Relaxed crystal structures

Ba7Sn9O24 (R3m), relaxed in r2SCAN:
{"group": "R3m", "cell": {"a": 11.676, "c": 14.316}, "sites": [["Ba", "3a", 0, 0, 0], ["Ba", "9b", 0.1634, 0.8366, 0.3295], ["Ba", "9b", 0.1686, 0.8314, 0.8298], ["Sn", "3a", 0, 0, 0.2484], ["Sn", "3a", 0, 0, 0.5335], ["Sn", "3a", 0, 0, 0.7503], ["Sn", "9b", 0.1668, 0.8332, 0.5781], ["Sn", "9b", 0.1679, 0.8321, 0.0799], ["O", "9b", 0.0776, 0.9224, 0.6527], ["O", "9b", 0.0829, 0.9171, 0.1614], ["O", "9b", 0.2464, 0.7536, 0.9891], ["O", "9b", 0.2495, 0.7505, 0.4937], ["O", "18c", 0.0792, 0.4125, 0.1631], ["O", "18c", 0.0842, 0.4152, 0.6636]]}

Ba9Sn11O30 (P1), relaxed in r2SCAN:
{"group": "P1", "cell": {"a": 9.239, "b": 9.233, "c": 8.259, "alpha": 89.99, "beta": 89.94, "gamma": 89.99}, "sites": [["Sn", "1a", 0.045, 0.015, 0.0375], ["Ba", "1a", 0.4023, 0.7989, -0.0042], ["Ba", "1a", 0.8014, 0.6051, -0.0037], ["Ba", "1a", 0.1995, 0.4045, -0.0048], ["Ba", "1a", 0.6073, 0.2003, -0.0041], ["Ba", "1a", -0.0034, 0, 0.5052], ["Ba", "1a", 0.404, 0.7995, 0.5014], ["Ba", "1a", 0.7998, 0.6012, 0.4995], ["Ba", "1a", 0.1993, 0.4056, 0.502], ["Ba", "1a", 0.6028, 0.2012, 0.5007], ["Sn", "1a", 0.306, 0.1037, 0.2522], ["Sn", "1a", 0.703, 0.9012, 0.2464], ["Sn", "1a", 0.0989, 0.6997, 0.2479], ["Sn", "1a", 0.5005, 0.5027, 0.248], ["Sn", "1a", 0.8979, 0.3011, 0.2475], ["Sn", "1a", 0.2992, 0.1007, 0.7473], ["Sn", "1a", 0.7033, 0.9028, 0.7511], ["Sn", "1a", 0.0987, 0.7042, 0.7497], ["Sn", "1a", 0.5008, 0.5008, 0.7486], ["Sn", "1a", 0.9017, 0.2995, 0.7496], ["O", "1a", 0.2812, 0.0943, -0.0001], ["O", "1a", 0.6889, 0.8967, -0.0015], ["O", "1a", 0.1007, 0.6955, -0.0013], ["O", "1a", 0.5021, 0.5026, -0.0016], ["O", "1a", 0.8973, 0.3086, -0.0015], ["O", "1a", 0.2977, 0.1022, 0.4969], ["O", "1a", 0.6966, 0.9032, 0.4981], ["O", "1a", 0.1055, 0.7039, 0.4969], ["O", "1a", 0.4969, 0.4982, 0.4982], ["O", "1a", 0.9051, 0.2997, 0.4968], ["O", "1a", 0.0944, 0.1873, 0.2318], ["O", "1a", 0.4984, -0.0001, 0.2457], ["O", "1a", 0.8991, 0.7965, 0.2545], ["O", "1a", 0.3021, 0.6071, 0.2478], ["O", "1a", 0.6988, 0.4009, 0.2499], ["O", "1a", 0.1033, 0.2056, 0.745], ["O", "1a", 0.4988, 0.0025, 0.7514], ["O", "1a", 0.8961, 0.7938, 0.7368], ["O", "1a", 0.2992, 0.5993, 0.7483], ["O", "1a", 0.7013, 0.4026, 0.7459], ["O", "1a", 0.1876, 0.909, 0.2327], ["O", "1a", 0.6009, 0.7014, 0.2512], ["O", "1a", 0.0054, 0.4965, 0.2508], ["O", "1a", 0.3954, 0.3041, 0.2425], ["O", "1a", 0.7963, 0.1029, 0.2522], ["O", "1a", 0.2043, 0.8996, 0.7442], ["O", "1a", 0.5976, 0.7025, 0.7451], ["O", "1a", 0.0014, 0.5012, 0.7454], ["O", "1a", 0.4014, 0.2992, 0.7542], ["O", "1a", 0.7926, 0.106, 0.7391]]}

Ba7PbO8 (R3m), relaxed in r2SCAN:
{"group": "R3m", "cell": {"a": 7.822, "c": 19.058}, "sites": [["Pb", "3a", 0, 0, 0.008], ["Ba", "3a", 0, 0, 0.4806], ["Ba", "9b", 0.5058, 0.4942, -0.0135], ["Ba", "9b", 0.4968, 0.5032, 0.4954], ["O", "3a", 0, 0, 0.247], ["O", "3a", 0, 0, 0.743], ["O", "9b", 0.1476, 0.8524, 0.0701], ["O", "9b", 0.8137, 0.1863, 0.8974]]}

RaBa3O4 (Pm-3m), relaxed in r2SCAN:
{"group": "Pm-3m", "cell": {"a": 5.594}, "sites": [["Ra", "1a", 0, 0, 0], ["Ba", "3c", 0, 0.5, 0.5], ["O", "1b", 0.5, 0.5, 0.5], ["O", "3d", 0.5, 0, 0]]}

Ra3Ba13O16 (Im-3m), relaxed in r2SCAN:
{"group": "Im-3m", "cell": {"a": 11.163}, "sites": [["Ba", "2a", 0, 0, 0], ["Ra", "6b", 0, 0.5, 0.5], ["Ba", "24h", 0, 0.2493, 0.2493], ["O", "8c", 0.25, 0.25, 0.25], ["O", "12e", 0.2463, 0, 0], ["O", "12d", 0.25, 0, 0.5]]}

Ra7Ba25O32 (Pm-3m), relaxed in r2SCAN:
{"group": "Pm-3m", "cell": {"a": 11.176}, "sites": [["Ba", "1a", 0, 0, 0], ["Ra", "3d", 0.5, 0, 0], ["Ra", "3c", 0, 0.5, 0.5], ["Ra", "1b", 0.5, 0.5, 0.5], ["Ba", "12i", 0, 0.2492, 0.2492], ["Ba", "12j", 0.5, 0.25, 0.25], ["O", "8g", 0.25, 0.25, 0.25], ["O", "6e", 0.2462, 0, 0], ["O", "6f", 0.2499, 0.5, 0.5], ["O", "12h", 0.2493, 0.5, 0]]}

Ra7Ba25O32 (Pm-3m), relaxed in LDA:
{"group": "Pm-3m", "cell": {"a": 10.952}, "sites": [["Ba", "1a", 0, 0, 0], ["Ra", "3d", 0.5, 0, 0], ["Ra", "3c", 0, 0.5, 0.5], ["Ra", "1b", 0.5, 0.5, 0.5], ["Ba", "12i", 0, 0.2491, 0.2491], ["Ba", "12j", 0.5, 0.2499, 0.2499], ["O", "8g", 0.25, 0.25, 0.25], ["O", "6e", 0.2458, 0, 0], ["O", "6f", 0.2498, 0.5, 0.5], ["O", "12h", 0.2492, 0.5, 0]]}

RaBa3O4 (Pm-3m), relaxed in LDA:
{"group": "Pm-3m", "cell": {"a": 5.483}, "sites": [["Ra", "1a", 0, 0, 0], ["Ba", "3c", 0, 0.5, 0.5], ["O", "1b", 0.5, 0.5, 0.5], ["O", "3d", 0.5, 0, 0]]}

Ra7Ba25O32 (R-3m), relaxed in r2SCAN:
{"group": "R-3m", "cell": {"a": 15.797, "c": 19.356}, "sites": [["Ra", "3a", 0, 0, 0], ["Ra", "18f", 0.2515, 0, 0], ["Ba", "3b", 0, 0, 0.5], ["Ba", "9d", 0.5, 0, 0.5], ["Ba", "9e", 0.5, 0, 0], ["Ba", "18g", 0.2489, 0, 0.5], ["Ba", "18h", 0.0834, 0.9166, 0.1686], ["Ba", "18h", 0.9175, 0.0825, 0.3337], ["O", "6c", 0, 0, 0.2521], ["O", "18h", 0.1689, 0.8311, 0.0856], ["O", "18h", 0.9165, 0.0835, 0.0873], ["O", "18h", 0.083, 0.917, 0.4164], ["O", "36i", 0.0013, 0.2488, 0.2497]]}

Ra7Ba25O32 (P-6m2), relaxed in r2SCAN:
{"group": "P-6m2", "cell": {"a": 15.268, "c": 6.659}, "sites": [["Ra", "1a", 0, 0, 0], ["Ra", "6l", 0.2522, -0.0001, 0], ["Ba", "3j", 0.2509, 0.7491, 0], ["Ba", "3j", 0.5005, 0.4995, 0], ["Ba", "3j", 0.7488, 0.2512, 0], ["Ba", "1d", "1/3", "2/3", 0.5], ["Ba", "3k", 0.5837, 0.4163, 0.5], ["Ba", "3k", 0.8321, 0.1679, 0.5], ["Ba", "3k", 0.0839, 0.9161, 0.5], ["Ba", "6m", 0.5813, 0.6653, 0.5], ["O", "2i", "2/3", "1/3", 0.2477], ["O", "6n", 0.9163, 0.0837, 0.2571], ["O", "6n", 0.1692, 0.8308, 0.2544], ["O", "6n", 0.4165, 0.5835, 0.2501], ["O", "12o", 0.9149, 0.3348, 0.2512]]}
